Relaxed surfaces of Cd2Ru2O7 (Fd-3m)

Miller indices refer to the conventional cell with roughly a = 10.2 Å. A slab's termination, or an adsorbate's site, needn't be the most stable one. Unless it was free, the lattice is the bulk crystal's, which may come from another functional.

A (111) slab (16 Cd, 56 O and 16 Ru atoms), relaxed in r2SCAN with the first 36 atoms held:
88
Lattice="7.1654 0 0 0 12.4153 0 0 0 26.1232" pbc="T T F"
Cd 0.053 2.076 11.217
Ru 3.59 2.076 11.217
Ru 1.791 5.184 11.211
Ru 5.374 5.176 11.222
Ru 0.007 8.284 11.217
Cd 3.636 8.284 11.217
Ru 1.791 11.384 11.222
Ru 5.374 11.392 11.211
O 4.946 3.358 11.599
O 3.583 5.753 11.621
O 1.363 9.566 11.599
O 0 11.96 11.621
O 2.147 3.317 11.658
O 5.73 9.524 11.658
O 3.583 1.615 13.084
O 1.436 5.387 13.121
O 5.802 5.428 13.062
O 0 7.823 13.084
O 2.219 11.636 13.062
O 5.018 11.594 13.121
O 0 2.078 13.411
O 3.583 8.285 13.411
Ru 3.576 0.009 14.142
Cd 7.112 0.009 14.142
Cd 1.791 3.143 14.099
Cd 3.529 6.216 14.142
Ru 7.159 6.216 14.142
Cd 5.374 9.351 14.099
Cd 5.374 3.082 14.186
Cd 1.791 9.289 14.186
O 3.583 4.148 14.874
O 0 10.355 14.874
O 5.018 0.838 15.164
O 0 4.61 15.201
O 1.436 7.046 15.164
O 3.583 10.818 15.201
O 2.725 4.52 7.017
O 1.421 9.594 7.329
O 0.001 11.932 7.274
O 5.154 3.241 7.434
O 5.759 9.609 7.356
O 0.037 6.228 7.752
O 3.639 12.393 7.76
Ru 0.036 10.332 8.084
Cd 5.456 0.963 8.28
Ru 3.772 4.011 8.263
Cd 3.63 10.361 8.348
Cd 1.803 0.85 8.388
Cd 0.057 4.198 8.368
Cd 1.748 7.23 8.42
Cd 5.509 7.346 8.414
O 0.089 2.083 8.969
O 3.574 8.239 8.956
O 3.466 2.489 9.267
O 4.969 5.065 9.253
O 2.253 4.912 9.409
O 7.162 8.739 9.376
O 5.827 11.145 9.397
O 1.369 11.175 9.374
O 2.159 0.849 10.803
O 4.966 0.822 10.821
O 7.151 4.602 10.807
O 1.381 7.01 10.843
O 5.713 7.035 10.804
O 3.584 10.811 10.821
O 2.126 0.931 15.184
O 5.691 7.054 15.191
O 2.167 9.122 16.676
O 3.618 6.597 16.783
O 7.139 0.502 16.969
Ru 1.803 1.03 17.024
Ru 5.295 1.037 17.023
O 5.724 2.95 16.975
Ru 0.03 4.243 17.033
Cd 3.617 4.21 17.037
Ru 5.432 7.257 17.012
O 4.942 9.094 17.02
Cd 0.031 10.273 17.032
Ru 3.555 10.433 17.018
O 1.391 2.922 17.057
Ru 1.833 7.277 17.278
O 2.113 11.59 17.443
O 3.561 1.664 17.468
O 1.418 5.43 17.52
O 7.154 7.908 17.501
O 4.969 11.633 17.49
O 5.81 5.467 17.559
O 2.362 7.684 18.89

A (111) slab (16 Cd, 56 O and 16 Ru atoms, net moment 0.7 μB), relaxed in r2SCAN with the first 36 atoms held:
88
Lattice="7.1654 0 0 0 12.4153 0 0 0 26.1232" pbc="T T F"
Cd 0.053 2.076 11.217
Ru 3.59 2.076 11.217
Ru 1.791 5.184 11.211
Ru 5.374 5.176 11.222
Ru 0.007 8.284 11.217
Cd 3.636 8.284 11.217
Ru 1.791 11.384 11.222
Ru 5.374 11.392 11.211
O 4.946 3.358 11.599
O 3.583 5.753 11.621
O 1.363 9.566 11.599
O 0 11.96 11.621
O 2.147 3.317 11.658
O 5.73 9.524 11.658
O 3.583 1.615 13.084
O 1.436 5.387 13.121
O 5.802 5.428 13.062
O 0 7.823 13.084
O 2.219 11.636 13.062
O 5.018 11.594 13.121
O 0 2.078 13.411
O 3.583 8.285 13.411
Ru 3.576 0.009 14.142
Cd 7.112 0.009 14.142
Cd 1.791 3.143 14.099
Cd 3.529 6.216 14.142
Ru 7.159 6.216 14.142
Cd 5.374 9.351 14.099
Cd 5.374 3.082 14.186
Cd 1.791 9.289 14.186
O 3.583 4.148 14.874
O 0 10.355 14.874
O 5.018 0.838 15.164
O 0 4.61 15.201
O 1.436 7.046 15.164
O 3.583 10.818 15.201
O 2.724 4.513 7.017
O 1.418 9.596 7.323
O 0.01 11.937 7.277
O 5.154 3.239 7.436
O 5.758 9.607 7.358
O 0.037 6.228 7.752
O 3.641 12.392 7.763
Ru 0.033 10.334 8.086
Cd 5.459 0.963 8.278
Ru 3.771 4.01 8.265
Cd 3.625 10.359 8.346
Cd 1.803 0.849 8.387
Cd 0.057 4.198 8.369
Cd 1.746 7.235 8.417
Cd 5.509 7.346 8.415
O 0.091 2.082 8.97
O 3.574 8.238 8.956
O 3.467 2.486 9.268
O 4.968 5.065 9.253
O 2.254 4.91 9.41
O 0 8.738 9.375
O 5.828 11.147 9.399
O 1.37 11.17 9.377
O 2.16 0.849 10.806
O 4.966 0.822 10.824
O 7.151 4.6 10.807
O 1.38 7.008 10.842
O 5.714 7.035 10.804
O 3.584 10.811 10.822
O 2.088 0.874 15.181
O 5.699 7.084 15.188
O 2.174 9.138 16.657
O 3.622 6.617 16.785
O 7.142 0.473 16.952
Ru 1.811 1.034 17.011
Ru 5.305 1.042 17.024
O 1.4 2.908 17.013
O 5.735 2.944 17.016
Cd 3.603 4.221 17.036
Ru 0.03 4.251 17.037
Ru 5.438 7.271 17.01
O 4.962 9.128 17.026
Cd 0.06 10.306 17.036
Ru 3.561 10.434 17.016
Ru 1.834 7.282 17.273
O 3.56 1.672 17.442
O 1.437 5.422 17.524
O 5.814 5.476 17.52
O 7.161 7.911 17.501
O 2.114 11.602 17.526
O 4.949 11.654 17.495
O 2.358 7.704 18.883

A (110) slab (16 Cd, 56 O and 16 Ru atoms), relaxed in r2SCAN:
88
Lattice="7.1654 0 0 0 10.1388 0 0 0 29.6067" pbc="T T F"
O 2.86 9.598 6.434
O 5.384 9.161 7.522
Ru 3.831 10.131 7.726
O 4.856 1.547 7.774
Cd 0.132 0.06 7.912
O 2.115 1.178 8.088
O 7.103 2.058 9.059
O 3.462 9.345 9.338
Ru 5.277 2.497 9.443
Cd 5.485 7.551 9.421
Ru 1.781 2.408 9.485
O 0.05 5.794 9.459
O 0.157 8.742 9.534
O 3.514 3.082 9.559
O 3.719 6.395 9.566
Cd 1.873 7.428 9.625
O 5.084 1.065 10.604
O 5.75 3.792 10.716
O 1.38 3.774 10.788
O 2.052 1.205 10.867
Ru 7.134 5.082 11.128
Cd 3.55 5.057 11.216
Ru 3.587 10.098 11.231
Cd 0.031 9.967 11.357
O 2.201 8.816 11.628
O 5.02 8.849 11.593
O 1.455 6.254 11.655
O 5.821 6.316 11.683
O 3.626 0.699 12.946
O 7.148 1.262 13.003
Cd 1.752 2.561 12.999
O 3.574 3.785 12.982
O 7.156 4.351 13.029
Ru 5.358 7.574 13.002
O 0.011 8.28 13.045
Cd 5.378 2.546 13.116
O 3.594 6.889 13.052
Ru 1.793 7.557 13.058
O 2.217 8.851 14.382
O 5.041 8.862 14.427
O 1.394 6.315 14.467
O 5.744 6.322 14.477
Cd 3.624 5.048 14.801
Ru 7.161 5.043 14.789
Ru 3.587 10.112 14.818
Cd 7.124 10.118 14.805
O 2.189 1.246 15.14
O 5.004 1.252 15.13
O 1.365 3.782 15.225
O 5.708 3.792 15.18
Ru 1.79 2.487 16.548
Cd 5.37 7.615 16.49
O 7.155 1.819 16.555
Ru 5.39 2.504 16.604
O 3.572 3.211 16.561
O 3.601 6.332 16.604
Cd 1.83 7.631 16.608
O 0.009 8.855 16.624
O 3.592 9.42 16.577
O 7.122 5.768 16.66
O 4.927 1.246 17.924
O 2.128 1.185 17.951
O 1.382 3.747 17.978
O 5.729 3.78 18.014
Cd 3.552 4.898 18.25
Ru 7.162 5.029 18.375
Cd 0.032 10.126 18.391
Ru 3.615 0.012 18.479
O 1.531 6.274 18.74
O 2.203 8.844 18.818
O 4.998 8.862 18.891
O 5.665 6.134 19.003
O 7.029 1.326 20.04
Cd 1.71 2.359 19.981
O 0.069 8.151 20.047
O 3.533 0.725 20.147
O 3.426 3.673 20.073
Ru 1.801 7.477 20.122
Cd 5.263 2.481 20.185
Ru 5.471 7.567 20.164
O 0.12 4.276 20.269
O 3.646 7.127 20.548
O 1.467 6.248 21.518
Cd 3.45 5.13 21.694
O 5.892 6.616 21.833
Ru 6.918 5.061 21.881
O 5.364 4.092 22.085
O 0.722 4.528 23.173

A (111) slab (16 Cd, 56 O and 16 Ru atoms), relaxed in r2SCAN with the first 36 atoms held:
88
Lattice="7.1654 0 0 0 12.4153 0 0 0 24.7192" pbc="T T F"
O 3.583 2.536 10.812
O 4.946 4.93 10.835
O 2.147 4.972 10.776
O 0 8.743 10.812
O 1.363 11.138 10.835
O 5.73 11.179 10.776
Ru 0.007 0.004 11.217
Cd 3.636 0.004 11.217
Ru 1.791 3.104 11.222
Ru 5.374 3.112 11.211
Cd 0.053 6.212 11.217
Ru 3.59 6.212 11.217
Ru 1.791 9.32 11.211
Ru 5.374 9.312 11.222
O 1.363 1.286 11.599
O 0 3.681 11.621
O 4.946 7.494 11.599
O 3.583 9.888 11.621
O 5.73 1.245 11.658
O 2.147 7.452 11.658
O 5.018 3.315 13.121
O 2.219 3.356 13.062
O 3.583 5.751 13.084
O 1.436 9.522 13.121
O 5.802 9.564 13.062
O 0 11.958 13.084
O 3.583 0.005 13.411
O 0 6.213 13.411
Cd 5.374 1.071 14.099
Ru 3.576 4.144 14.142
Cd 7.112 4.144 14.142
Cd 1.791 7.279 14.099
Cd 3.529 10.352 14.142
Ru 7.159 10.352 14.142
Cd 1.791 1.01 14.186
Cd 5.374 7.217 14.186
O 5.735 1.249 7.271
O 1.344 1.319 7.347
O 2.152 7.457 7.271
O 4.927 7.526 7.347
O 0.025 3.617 7.355
O 3.607 9.824 7.354
O 3.582 4.137 7.784
O 7.165 10.344 7.784
Ru 7.051 2.005 8.086
Ru 3.468 8.213 8.087
Cd 3.467 2.102 8.373
Cd 1.761 5.069 8.386
Cd 5.339 5.156 8.353
Cd 7.05 8.31 8.373
Cd 5.343 11.277 8.386
Cd 1.756 11.363 8.353
O 3.553 0.002 8.985
O 7.136 6.209 8.985
O 7.157 0.491 9.373
O 1.377 2.866 9.405
O 5.799 2.854 9.374
O 3.574 6.699 9.373
O 2.217 9.062 9.375
O 4.96 9.074 9.405
O 0.017 2.07 14.892
O 3.6 8.277 14.892
O 3.557 2.449 15.231
O 2.1 4.995 15.207
O 5.06 5.01 15.225
O 7.14 8.657 15.231
O 1.477 11.217 15.225
O 5.683 11.202 15.207
O 7.159 4.565 16.994
Ru 1.825 5.174 17.032
O 3.576 10.772 16.995
Ru 5.408 11.381 17.032
O 4.999 0.851 17.081
Cd 7.142 2.089 17.071
Ru 3.579 2.159 17.066
Ru 5.321 5.174 17.066
O 1.416 7.058 17.081
Cd 3.559 8.297 17.071
Ru 7.162 8.366 17.066
Ru 1.738 11.382 17.066
O 2.183 0.835 17.157
O 5.766 7.043 17.157
O 5.004 3.347 17.525
O 3.568 5.836 17.468
O 1.421 9.555 17.525
O 7.151 12.043 17.468
O 2.18 3.379 17.577
O 5.763 9.586 17.577

A (211) slab (24 Cd, 84 O and 24 Ru atoms, net moment 0.2 μB), relaxed in r2SCAN:
132
Lattice="7.1654 0 0 0 17.5548 0 0 0 26.8273" pbc="T T F"
O 3.845 5.636 6.582
O 3.59 0.464 6.892
O 6.215 7.57 7.102
O 1.525 8.564 7.176
O 5.859 12.284 7.345
O 1.431 11.986 7.435
Cd 0.342 13.801 7.416
Ru 5.017 6.353 7.503
Ru 0.187 8.758 8.271
O 7.123 15.586 8.332
Cd 0.048 0.1 8.407
O 0.03 2.182 8.363
Cd 3.572 8.906 8.372
O 5.849 9.847 8.466
O 3.593 15.623 8.522
Ru 3.621 17.386 8.461
O 3.633 11.149 8.666
O 5.721 5.466 8.958
Ru 5.414 11.774 8.99
O 1.446 5.409 9.149
Ru 1.821 11.69 9.188
O 2.227 0.49 9.443
O 5.037 0.484 9.417
Cd 5.492 2.932 9.411
Cd 1.697 3.028 9.361
O 1.362 9.834 9.352
O 4.881 13.465 9.514
O 2.176 13.624 9.466
O 0.099 7.75 9.8
O 0.011 12.197 9.771
O 3.599 3.614 10.213
Ru 0.064 5.813 10.231
Ru 3.607 14.566 10.274
Cd 3.492 5.832 10.411
O 3.667 8.019 10.374
Cd 0.093 14.744 10.355
O 7.11 3.931 10.767
O 0.055 17.174 10.821
O 5.015 11.197 11.037
O 4.982 15.721 10.992
O 2.222 11.429 11.111
O 2.203 15.684 11.076
Ru 1.844 0.011 11.432
Cd 1.797 8.731 11.412
Cd 5.383 8.816 11.416
Ru 5.433 17.517 11.433
O 1.443 1.871 11.614
O 5.743 1.864 11.591
O 5.879 6.206 11.587
O 1.413 6.302 11.58
O 3.636 0.398 11.873
O 3.655 13.615 11.937
Cd 7.14 11.731 12.176
Ru 3.647 11.692 12.275
Ru 0.02 2.926 12.392
Cd 3.647 2.918 12.354
O 7.156 9.534 12.409
O 0.035 13.926 12.367
O 3.593 5.433 12.762
O 3.584 9.847 12.828
O 5.737 3.934 13.211
O 1.366 4.008 13.181
O 1.534 17.123 13.246
O 5.863 17.088 13.185
Ru 1.796 5.846 13.427
Ru 5.391 5.855 13.361
Cd 1.843 14.656 13.367
Cd 5.428 14.604 13.463
O 4.945 7.69 13.624
O 2.147 7.771 13.616
O 5.11 12.134 13.573
O 2.273 12.158 13.637
O 0.018 1.852 13.987
O 0.006 6.271 14.048
O 3.585 2.178 14.421
Ru 3.597 8.777 14.405
Ru 0.077 0.019 14.545
Cd 0.057 8.786 14.469
O 3.615 15.335 14.458
Cd 3.562 17.533 14.646
O 0.071 15.645 14.887
O 0.052 11.299 14.953
O 2.279 5.468 15.219
O 2.174 9.825 15.243
O 5.015 9.833 15.19
O 5.014 5.372 15.256
Cd 1.807 2.914 15.396
Cd 5.415 2.947 15.392
Ru 1.847 11.733 15.392
Ru 5.422 11.687 15.387
O 5.805 0.292 15.699
O 5.782 13.572 15.744
O 1.44 0.504 15.784
O 1.398 13.531 15.828
O 3.589 7.725 16.034
O 3.635 12.086 15.998
Cd 7.098 5.87 16.42
O 0.082 3.673 16.451
Ru 3.673 5.873 16.545
Cd 3.669 14.512 16.466
Ru 0.021 14.693 16.545
O 0.015 8.098 16.598
O 3.544 4 17.116
O 3.6 17.071 17.052
O 1.304 15.784 17.303
O 4.953 1.903 17.448
Cd 1.916 8.748 17.411
O 1.456 11.217 17.407
O 5.809 11.207 17.372
O 5.767 15.652 17.353
Cd 5.288 8.648 17.478
Ru 5.419 0.045 17.619
O 5.024 6.275 17.699
O 2.108 6.309 17.836
Ru 1.847 17.469 17.843
O 0.075 0.576 18.142
O 0 13.632 18.295
O 2.305 1.814 18.399
O 3.616 9.516 18.44
Cd 3.636 11.599 18.411
Ru 0.035 11.868 18.354
Cd 0.065 2.834 18.474
O 3.564 13.671 18.49
Ru 3.787 2.916 18.587
Ru 1.566 5.31 19.283
Cd 4.006 15.451 19.39
O 5.029 17.301 19.376
O 2.296 16.928 19.469
O 5.105 3.077 19.687
O 2.617 4.02 19.871
O 7.162 11.237 19.923
O 0.332 5.917 20.247

A (311) slab (32 Cd, 112 O and 32 Ru atoms), relaxed in r2SCAN with the first 64 atoms held:
176
Lattice="12.4153 0 0 -4.1442 13.7225 0 0 0 26.6878" pbc="T T F"
Cd 6.238 1.908 11.218
Ru -1.036 5.298 11.235
Cd 5.172 5.274 11.195
Cd 4.166 8.769 11.218
Cd 3.099 12.135 11.195
Ru -3.108 12.159 11.235
Cd -0.031 1.834 11.263
Cd -2.103 8.695 11.263
O 3.892 0.726 11.44
O 1.82 7.587 11.44
O 2.64 4.956 11.452
O 0.568 11.818 11.452
O 10.141 1.185 12.078
O 8.069 8.046 12.078
O 10.918 3.709 12.216
O 10.139 6.427 12.235
O 8.846 10.57 12.216
O 8.067 13.288 12.235
O 5.173 3.43 12.386
O 3.101 10.291 12.386
O 0.204 5.675 12.695
O -1.868 12.536 12.695
Cd 3.104 2.834 12.814
Ru 9.311 2.81 12.774
Ru 2.072 6.242 12.765
Ru 8.271 6.232 12.771
Cd 1.032 9.695 12.814
Ru 7.239 9.671 12.774
Ru 0 13.103 12.765
Ru 6.199 13.093 12.771
O 3.89 6.786 12.934
O 1.818 13.647 12.934
O 1.035 2.182 13.15
O -1.037 9.044 13.15
O 7.705 1.904 13.321
O 6.453 6.134 13.333
O 5.633 8.765 13.321
O 4.381 12.996 13.333
O 8.523 4.44 13.367
O 6.451 11.301 13.367
O 3.567 0.656 14.085
O 2.274 4.799 14.066
O 1.495 7.517 14.085
O 0.202 11.66 14.066
Cd 1.036 0.283 14.251
Ru 7.244 0.307 14.29
Cd 6.177 3.704 14.319
Cd 0.031 3.779 14.273
Cd -1.036 7.144 14.251
Ru 5.172 7.169 14.29
Cd -2.041 10.64 14.273
Cd 4.105 10.566 14.319
O 10.099 2.596 14.496
O 8.848 6.827 14.507
O 8.027 9.458 14.496
O 6.776 13.688 14.507
O 3.933 3.056 15.133
O 1.861 9.917 15.133
O 6.003 1.437 15.29
O 4.71 5.579 15.271
O 3.931 8.298 15.29
O 2.638 12.441 15.271
O -1.035 5.301 15.442
O -3.107 12.162 15.442
O 3.267 10.444 6.521
O 5.022 4.64 6.986
O 6.381 2.137 7.298
O 1.951 0.999 8.104
Ru 5.335 3.355 8.082
O 1.31 3.711 8.09
O 0.021 7.846 8.066
O -0.81 10.623 8.063
Ru 3.097 10.291 8.172
Cd 5.953 0.107 8.395
O 8.965 3.127 8.421
Cd -0.866 3.483 8.446
Cd 3.964 6.559 8.419
O 6.114 12.736 8.439
Cd 8.248 13.716 8.427
O 8.043 5.766 8.459
Cd -1.93 6.924 8.465
O 6.709 9.904 8.502
Cd -2.956 10.342 8.464
O 2.71 8.57 8.788
O 4.514 1.872 8.934
O 1.843 11.541 8.854
O 1.875 6.152 9.006
O -0.209 13.071 9.004
O 3.937 4.463 9.215
O 9.245 8.414 9.339
O 11.313 1.595 9.387
O 6.438 3.766 9.529
Ru 8.358 4.377 9.505
O 4.272 10.787 9.54
Ru 6.257 11.269 9.514
Ru 2.961 0.945 9.615
O 10.262 4.988 9.588
Ru 1.01 7.78 9.598
Ru -0.025 11.216 9.595
O 8.184 11.765 9.609
Ru 2.06 4.289 9.653
Cd 9.318 0.926 9.815
Cd 7.234 7.833 9.846
O 7.268 0.337 10.124
O 5.195 7.189 10.1
O 1.453 0.02 10.333
O 0.238 4.26 10.34
O 0.499 9.504 10.265
O 2.295 2.551 10.437
O -0.598 6.966 10.38
O -1.803 11.051 10.381
O 8.51 3.04 11.012
O 7.8 5.624 11.02
O 5.728 12.479 11.027
O 6.417 9.871 11.072
O 8.506 0.672 15.721
O 6.441 7.563 15.728
Cd 7.193 11.573 15.73
Ru 4.116 1.239 15.79
Ru 10.363 1.259 15.811
Ru 3.081 4.676 15.804
Cd 9.297 4.717 15.839
Ru 2.027 8.096 15.796
Ru 8.288 8.142 15.812
Ru 1.013 11.535 15.797
O -0.276 1.836 16.12
O -2.309 8.604 16.078
O 7.229 4.057 16.263
O 2.333 6.314 16.346
O 5.142 10.919 16.257
O 0.27 13.18 16.348
O 2.31 1.119 16.373
O 1.553 3.766 16.494
O 0.255 7.987 16.48
O -0.53 10.655 16.479
O 7.596 9.528 17.104
Cd 7.257 2.068 17.196
O 9.629 2.485 17.176
Cd 6.171 5.721 17.199
O 8.417 6.627 17.202
Cd 5.18 8.947 17.189
Cd 4.096 12.57 17.204
O 6.375 13.463 17.15
Cd -1.924 12.544 17.297
Cd 0.063 5.687 17.357
Ru 1.088 2.173 17.476
Ru -1.074 9.08 17.453
O 4.802 1.876 17.585
O 4.009 4.511 17.596
O 2.7 8.732 17.61
O 1.927 11.361 17.596
O 10.151 4.858 18.212
O -2.334 10.271 18.299
O 7.225 0.288 18.397
O 0.65 0.515 18.384
O 5.143 7.178 18.38
O -1.437 7.427 18.482
O -0.071 3.213 18.6
Ru 4.004 3.074 18.732
Ru 10.568 3.081 18.663
Cd 3.197 6.571 18.732
Ru 1.82 9.906 18.707
Ru 8.334 10.06 18.748
Cd 1.127 13.437 18.744
Ru 9.343 6.706 18.828
Ru 7.242 13.716 18.797
O 2.358 2.438 18.942
O 7.651 11.809 18.905
O 1.311 5.946 18.993
O 0.138 9.448 19.005
O -0.782 12.875 18.998
O 8.543 8.359 19.353
O 10.461 1.431 19.558
O 2.727 10.203 20.105
O 4.858 3.298 20.166
O 8.911 5.933 20.269
